Relaxed structures: CoTeI

Hydrostatic pressure was applied to CoTeI. The atoms and the lattice relaxed at each pressure.

CoTeI (Pmmn), relaxed in vdW-DF2 (VASP):
{"group": "Pmmn", "origin": 2, "cell": {"a": 3.925, "b": 5.351, "c": 8.654}, "sites": [["Co", "2a", 0.25, 0.25, 0.8662], ["I", "2b", 0.25, 0.75, 0.3487], ["Te", "2b", 0.25, 0.75, 0.9321]]}

CoTeI (Pmmn), at 1 GPa, relaxed in r2SCAN+rVV10 (our DFT code):
{"group": "Pmmn", "origin": 2, "cell": {"a": 3.761, "b": 5.044, "c": 8.0}, "sites": [["Co", "2a", 0.25, 0.25, 0.8609], ["I", "2b", 0.25, 0.75, 0.3593], ["Te", "2b", 0.25, 0.75, 0.9286]]}

CoTeI (Pmmn), at 1 GPa, relaxed in rVV10 (our DFT code):
{"group": "Pmmn", "origin": 2, "cell": {"a": 3.827, "b": 5.156, "c": 7.943}, "sites": [["Co", "2a", 0.25, 0.25, 0.8576], ["I", "2b", 0.25, 0.75, 0.3666], ["Te", "2b", 0.25, 0.75, 0.9274]]}

CoTeI (Pmmn), at 1 GPa, relaxed in vdW-DF2 (VASP):
{"group": "Pmmn", "origin": 2, "cell": {"a": 3.908, "b": 5.329, "c": 8.331}, "sites": [["Co", "2a", 0.25, 0.25, 0.8627], ["I", "2b", 0.25, 0.75, 0.3586], ["Te", "2b", 0.25, 0.75, 0.9279]]}

CoTeI (Pmmn), at 1 GPa, relaxed in LDA (CP2K):
{"group": "Pmmn", "origin": 2, "cell": {"a": 3.743, "b": 5.006, "c": 7.759}, "sites": [["Co", "2a", 0.25, 0.25, 0.8577], ["I", "2b", 0.25, 0.75, 0.366], ["Te", "2b", 0.25, 0.75, 0.927]]}

CoTeI (Pmmn), at 2 GPa, relaxed in r2SCAN+rVV10 (our DFT code):
{"group": "Pmmn", "origin": 2, "cell": {"a": 3.75, "b": 5.036, "c": 7.808}, "sites": [["Co", "2a", 0.25, 0.25, 0.8587], ["I", "2b", 0.25, 0.75, 0.3653], ["Te", "2b", 0.25, 0.75, 0.9257]]}

CoTeI (Pmmn), at 2 GPa, relaxed in rVV10 (our DFT code):
{"group": "Pmmn", "origin": 2, "cell": {"a": 3.812, "b": 5.144, "c": 7.778}, "sites": [["Co", "2a", 0.25, 0.25, 0.856], ["I", "2b", 0.25, 0.75, 0.3716], ["Te", "2b", 0.25, 0.75, 0.9243]]}

CoTeI (Pmmn), at 2 GPa, relaxed in vdW-DF2 (VASP):
{"group": "Pmmn", "origin": 2, "cell": {"a": 3.891, "b": 5.311, "c": 8.109}, "sites": [["Co", "2a", 0.25, 0.25, 0.8606], ["I", "2b", 0.25, 0.75, 0.3651], ["Te", "2b", 0.25, 0.75, 0.9243]]}

CoTeI (Pmmn), at 2 GPa, relaxed in LDA (CP2K):
{"group": "Pmmn", "origin": 2, "cell": {"a": 3.731, "b": 4.999, "c": 7.601}, "sites": [["Co", "2a", 0.25, 0.25, 0.8561], ["I", "2b", 0.25, 0.75, 0.3713], ["Te", "2b", 0.25, 0.75, 0.924]]}

CoTeI (Pmmn), at 3 GPa, relaxed in r2SCAN+rVV10 (our DFT code):
{"group": "Pmmn", "origin": 2, "cell": {"a": 3.738, "b": 5.027, "c": 7.663}, "sites": [["Co", "2a", 0.25, 0.25, 0.8572], ["I", "2b", 0.25, 0.75, 0.3698], ["Te", "2b", 0.25, 0.75, 0.9231]]}

CoTeI (Pmmn), at 3 GPa, relaxed in rVV10 (our DFT code):
{"group": "Pmmn", "origin": 2, "cell": {"a": 3.798, "b": 5.134, "c": 7.646}, "sites": [["Co", "2a", 0.25, 0.25, 0.855], ["I", "2b", 0.25, 0.75, 0.3754], ["Te", "2b", 0.25, 0.75, 0.9216]]}

CoTeI (Pmmn), at 3 GPa, relaxed in vdW-DF2 (VASP):
{"group": "Pmmn", "origin": 2, "cell": {"a": 3.874, "b": 5.296, "c": 7.937}, "sites": [["Co", "2a", 0.25, 0.25, 0.8592], ["I", "2b", 0.25, 0.75, 0.37], ["Te", "2b", 0.25, 0.75, 0.9211]]}

CoTeI (Pmmn), at 3 GPa, relaxed in LDA (CP2K):
{"group": "Pmmn", "origin": 2, "cell": {"a": 3.718, "b": 4.992, "c": 7.477}, "sites": [["Co", "2a", 0.25, 0.25, 0.8553], ["I", "2b", 0.25, 0.75, 0.3751], ["Te", "2b", 0.25, 0.75, 0.9212]]}
